Relaxed point defects in Sb2TeSe2 (R3m)

Each is one defect in a periodic cell, named by the atoms that it adds and removes. Nearby atoms may have rearranged, and its site needn't be the most stable one. Unless it was free, the lattice is the bulk crystal's, which may come from another functional.

One Te vacancy (Sb24Se24Te11), relaxed in r2SCAN+rVV10:
59
Lattice="-12.3478 0 0 -2.058 -8.3171 -9.8938 -10.2898 -22.5751 -9.8938" pbc="T T T"
Sb -12.34 -30.875 -19.779
Te -20.567 -28.526 -18.012
Te -16.488 -28.495 -18
Te -12.35 -28.492 -17.994
Se -18.522 -22.772 -15.096
Se -20.632 -26.177 -15.01
Se -16.41 -26.084 -15.031
Se -12.356 -26.145 -15.04
Se -14.419 -22.587 -15.037
Se -10.278 -22.581 -15.022
Sb -20.549 -23.787 -13.561
Sb -16.486 -23.817 -13.649
Sb -12.36 -23.732 -13.521
Sb -10.282 -20.23 -13.486
Sb -18.572 -20.07 -13.533
Sb -14.362 -20.119 -13.547
Sb -12.342 -16.652 -13.52
Se -20.566 -21.377 -11.751
Se -12.342 -21.373 -11.756
Se -18.525 -17.884 -11.836
Se -14.418 -17.817 -11.79
Se -10.291 -17.82 -11.736
Se -12.333 -14.292 -11.721
Se -8.247 -14.284 -11.705
Se -16.485 -14.245 -11.654
Se -16.466 -21.207 -11.566
Sb -16.46 -19.093 -9.984
Sb -12.365 -11.917 -9.858
Sb -8.219 -11.929 -9.88
Sb -4.106 -11.829 -9.9
Sb -20.575 -18.972 -9.813
Sb -12.36 -18.948 -9.806
Sb -10.269 -15.477 -9.784
Sb -10.315 -8.352 -9.828
Sb -6.157 -8.336 -9.826
Sb -18.135 -15.463 -9.733
Sb -14.761 -15.461 -9.746
Te -12.423 -16.61 -8.09
Te -8.152 -16.629 -8.082
Te -14.458 -13.105 -8.092
Te -10.282 -13.078 -8.086
Te -6.115 -13.117 -8.105
Te -12.371 -9.522 -8.097
Te -8.226 -9.526 -8.098
Te -4.091 -9.485 -8.088
Se -10.294 -10.7 -5.154
Se -6.163 -10.667 -5.16
Se -14.398 -10.626 -5.17
Se -12.329 -7.104 -5.169
Se -4.146 -7.058 -5.169
Se -8.24 -7.134 -5.121
Sb -14.383 -8.306 -3.7
Sb -12.326 -4.719 -3.691
Sb -4.125 -4.718 -3.685
Sb -6.198 -8.297 -3.643
Sb -8.273 -4.879 -3.443
Se -12.357 -2.373 -1.788
Se -8.239 -2.417 -1.767
Se -4.099 -2.352 -1.77

Sn in place of one Sb atom (Sb37Se38SnTe19, charge -1), relaxed in r2SCAN+rVV10:
95
Lattice="-4.1159 9.5053 -9.8938 -14.4057 3.5645 0 -4.1159 11.8816 9.8938" pbc="T T T"
Sb -4.124 9.498 -9.865
Te -16.469 11.88 -8.11
Te -12.352 11.88 -8.116
Te -8.249 11.886 -8.126
Se -4.122 6.997 -5.169
Se -6.292 10.765 -5.171
Se -16.355 14.331 -5.156
Se -8.227 7.138 -5.125
Se -14.421 10.712 -5.124
Se -10.309 10.703 -5.112
Se -12.33 14.269 -5.114
Se -8.244 14.279 -5.112
Se -18.519 17.806 -5.128
Sb -6.143 5.953 -3.651
Sn -4.124 9.512 -3.672
Sb -8.223 9.551 -3.653
Sb -6.191 13.057 -3.653
Sb -16.449 16.62 -3.651
Sb -10.273 5.965 -3.616
Sb -16.49 9.514 -3.649
Sb -12.362 9.524 -3.616
Sb -14.419 13.112 -3.65
Sb -10.298 13.088 -3.612
Sb -8.222 16.648 -3.618
Sb -12.338 16.659 -3.624
Se -12.345 4.747 -1.823
Se -8.248 4.742 -1.825
Se -4.115 4.749 -1.831
Se -14.405 8.308 -1.815
Se -10.309 8.317 -1.823
Se -6.181 8.31 -1.811
Se -16.46 11.878 -1.81
Se -12.342 11.882 -1.814
Se -8.232 11.878 -1.83
Se -18.518 15.456 -1.814
Se -14.397 15.453 -1.825
Se -10.286 15.451 -1.82
Se -6.172 15.456 -1.818
Se -16.457 19.022 -1.818
Se -12.339 19.015 -1.822
Se -8.229 19.018 -1.82
Sb -10.303 3.565 0.022
Sb -6.203 3.557 0.014
Sb -2.072 3.56 0.023
Sb -12.358 7.133 0.021
Sb -8.238 7.129 -0.008
Sb -4.141 7.126 -0.007
Sb -14.445 10.694 -0.005
Sb -10.323 10.675 0.024
Sb -6.194 10.675 -0.006
Sb -16.493 14.242 -0.008
Sb -12.368 14.241 0.018
Sb -8.244 14.247 0.014
Sb -18.541 17.792 -0.014
Sb -14.432 17.815 0.018
Sb -10.306 17.814 0.022
Sb -20.59 21.369 0.023
Sb -16.495 21.367 0.023
Sb -12.368 21.386 0.021
Te -14.408 5.934 1.781
Te -10.284 5.939 1.769
Te -6.181 5.938 1.762
Te -16.472 9.504 1.767
Te -12.356 9.5 1.78
Te -8.231 9.494 1.767
Te -4.121 9.501 1.758
Te -14.415 13.064 1.767
Te -10.289 13.062 1.773
Te -6.169 13.059 1.761
Te -16.472 16.627 1.763
Te -12.356 16.627 1.772
Te -8.236 16.614 1.773
Te -18.527 20.189 1.777
Te -14.41 20.194 1.777
Te -10.295 20.196 1.781
Se -10.268 8.338 4.777
Se -6.162 8.325 4.779
Se -16.458 11.88 4.779
Se -12.344 11.877 4.78
Se -8.224 11.884 4.777
Se -10.297 15.433 4.779
Se -6.165 15.437 4.779
Se -18.514 15.452 4.778
Se -14.401 15.451 4.781
Se -16.466 19.022 4.784
Sb -14.401 10.691 6.272
Sb -10.285 10.704 6.273
Sb -6.161 10.708 6.276
Sb -16.455 14.274 6.274
Sb -12.345 14.269 6.274
Sb -8.229 14.26 6.274
Sb -18.515 17.84 6.278
Se -14.411 13.057 8.069
Se -10.286 13.071 8.072
Se -6.173 13.067 8.071

Sn in place of one Sb atom (Sb37Se38SnTe19, atomic moments summing to 0.7 μB), relaxed in r2SCAN+rVV10:
95
Lattice="-4.1159 9.5053 -9.8938 -14.4057 3.5645 0 -4.1159 11.8816 9.8938" pbc="T T T"
Sb -4.125 9.499 -9.878
Te -16.46 11.872 -8.132
Te -12.349 11.879 -8.124
Te -8.233 11.882 -8.127
Se -8.229 7.138 -5.13
Se -4.107 7.139 -5.116
Se -14.398 10.704 -5.126
Se -10.283 10.706 -5.131
Se -6.165 10.699 -5.123
Se -16.461 14.264 -5.129
Se -12.343 14.264 -5.123
Se -8.231 14.262 -5.124
Se -18.514 17.826 -5.127
Sb -6.161 5.95 -3.643
Sb -10.281 5.96 -3.629
Sb -16.465 9.52 -3.639
Sb -12.345 9.519 -3.629
Sb -8.228 9.533 -3.65
Sn -4.113 9.516 -3.607
Sb -14.403 13.096 -3.639
Sb -10.286 13.087 -3.623
Sb -6.173 13.074 -3.639
Sb -16.454 16.643 -3.638
Sb -8.224 16.647 -3.63
Sb -12.344 16.653 -3.625
Se -8.225 4.749 -1.833
Se -12.342 4.755 -1.83
Se -4.112 4.755 -1.831
Se -14.397 8.319 -1.828
Se -10.292 8.325 -1.832
Se -6.162 8.319 -1.82
Se -16.477 11.89 -1.828
Se -12.346 11.885 -1.826
Se -8.229 11.885 -1.827
Se -18.521 15.428 -1.832
Se -14.402 15.448 -1.823
Se -10.288 15.449 -1.826
Se -6.171 15.445 -1.83
Se -16.458 19.011 -1.829
Se -12.342 19.013 -1.824
Se -8.224 19.011 -1.826
Sb -10.3 3.56 0.016
Sb -6.19 3.555 0.012
Sb -2.07 3.559 0.013
Sb -12.358 7.125 0.015
Sb -8.242 7.126 0.005
Sb -4.126 7.116 0.023
Sb -14.421 10.689 0.01
Sb -10.311 10.689 0.013
Sb -6.19 10.692 0.022
Sb -16.482 14.248 0.021
Sb -8.25 14.249 0.013
Sb -12.362 14.251 0.017
Sb -18.537 17.811 0.003
Sb -14.42 17.816 0.016
Sb -10.302 17.817 0.02
Sb -20.591 21.373 0.011
Sb -16.478 21.376 0.019
Sb -12.361 21.382 0.02
Te -14.409 5.94 1.766
Te -10.3 5.935 1.78
Te -6.184 5.939 1.765
Te -16.461 9.5 1.77
Te -12.353 9.503 1.767
Te -8.236 9.499 1.763
Te -4.123 9.501 1.775
Te -14.412 13.065 1.768
Te -10.294 13.065 1.772
Te -6.174 13.067 1.765
Te -16.472 16.631 1.762
Te -12.353 16.632 1.769
Te -8.231 16.63 1.768
Te -18.525 20.188 1.767
Te -14.408 20.193 1.771
Te -10.29 20.199 1.769
Se -10.286 8.328 4.77
Se -6.171 8.323 4.774
Se -16.458 11.886 4.77
Se -12.343 11.884 4.768
Se -8.224 11.884 4.771
Se -18.517 15.452 4.77
Se -14.399 15.456 4.769
Se -10.28 15.451 4.768
Se -6.171 15.454 4.768
Se -16.458 19.017 4.77
Sb -14.4 10.703 6.261
Sb -10.285 10.71 6.265
Sb -6.166 10.708 6.268
Sb -16.456 14.275 6.263
Sb -12.344 14.271 6.263
Sb -8.223 14.268 6.268
Sb -18.514 17.838 6.263
Se -14.402 13.072 8.067
Se -10.286 13.074 8.068
Se -6.169 13.071 8.068

One interstitial H atom (HSb20Se20Te10, charge +1), loosely relaxed in r2SCAN+rVV10:
51
Lattice="10.2898 -3.5645 0 -4.1159 2.3763 -9.8938 0 14.258 0" pbc="T T T"
Sb 4.11 2.358 -9.882
Sb -2.085 5.946 -9.872
Sb -0.004 9.483 -9.861
Sb 2.038 13.066 -9.858
Sb 6.164 13.065 -9.871
Sb 0.022 2.37 -9.842
Sb 2.021 5.9 -9.813
Sb 6.17 5.892 -9.843
Sb 4.109 9.536 -9.78
Te -2.083 15.364 -8.155
Te 2.038 1.184 -8.084
Te 6.141 1.191 -8.093
Te -0.049 4.74 -8.068
Te 4.079 4.72 -8.082
Te -2.081 8.304 -8.087
Te 2.021 8.295 -8.069
Te 6.151 8.291 -8.09
Te -0.033 11.862 -8.103
Te 4.095 11.894 -8.068
H -2.143 2.472 -6.276
Se 4.108 7.134 -5.154
Se 2.072 10.689 -5.159
Se 4.128 -0.027 -5.135
Se -2.043 3.505 -5.149
Se 2.085 3.541 -5.128
Se 6.193 3.627 -5.118
Se -0.023 7.187 -5.112
Se -2.051 10.718 -5.141
Se 6.169 10.689 -5.111
Se 0.031 14.248 -5.139
Sb 0.006 9.574 -3.66
Sb 6.111 -1.21 -3.583
Sb 0.065 2.302 -3.601
Sb 4.117 2.393 -3.618
Sb 2.029 5.922 -3.619
Sb 6.111 6.031 -3.648
Sb 4.102 9.517 -3.629
Sb 8.214 9.517 -3.613
Sb 2.061 13.076 -3.643
Sb 8.19 2.662 -3.544
Se 8.219 4.748 -1.861
Se 8.236 -2.383 -1.816
Se 2.063 1.178 -1.843
Se 6.173 1.2 -1.808
Se 0 4.757 -1.81
Se 4.1 4.753 -1.837
Se 2.045 8.295 -1.811
Se 6.171 8.33 -1.819
Se -0.012 11.886 -1.801
Se 4.111 11.863 -1.818
Sb 2.033 10.596 -0.03

One interstitial H atom (HSb20Se20Te10, charge -1), loosely relaxed in r2SCAN+rVV10:
51
Lattice="10.2898 -3.5645 0 -4.1159 2.3763 -9.8938 0 14.258 0" pbc="T T T"
Sb 0.017 2.384 -9.824
Sb 2.091 5.93 -9.799
Sb 6.181 5.906 -9.794
Sb -2.039 5.955 -9.821
Te 2.068 1.177 -8.11
Te 6.144 1.153 -8.111
Te 4.12 4.73 -8.053
Te -2.055 8.284 -8.08
Te 2.056 8.34 -8.074
Te 6.136 8.336 -8.112
Te 0.006 11.888 -8.137
Te 4.062 11.905 -8.127
Te -2.096 15.459 -8.132
Te -0.013 4.753 -8.045
H -2.153 12.997 -6.319
Se -1.996 10.289 -5.233
Se 5.879 10.924 -5.219
Se 0.205 14.39 -5.179
Se 4.129 0.047 -5.095
Se 6.183 3.54 -5.082
Se -2.038 3.569 -5.106
Se 2.11 3.582 -5.109
Se 0.065 7.077 -5.099
Se 4.174 7.127 -5.119
Se 2.044 10.663 -5.103
Sb 8.192 9.467 -4.568
Sb 6.133 -1.143 -3.584
Sb -0.012 2.405 -3.556
Sb 4.117 2.395 -3.611
Sb 8.249 2.365 -3.591
Sb 2.115 5.944 -3.616
Sb 6.189 5.912 -3.563
Sb 0.009 9.46 -3.58
Sb 4.073 9.544 -3.612
Sb 2.036 13.091 -3.555
Se 8.246 -2.366 -1.839
Se 2.057 1.168 -1.797
Se 6.189 1.226 -1.782
Se 4.145 4.733 -1.788
Se 8.234 4.733 -1.781
Se 0.027 4.762 -1.804
Se 2.085 8.302 -1.8
Se 6.197 8.323 -1.793
Se -0.004 11.883 -1.842
Se 4.108 11.915 -1.812
Sb 8.238 -0.067 -0.033
Sb 8.208 7.144 -0.006
Sb 4.183 7.154 -0.023
Sb 2.004 10.703 -0.034
Sb 6.172 10.658 -0.013
Sb 10.268 10.686 -0.033
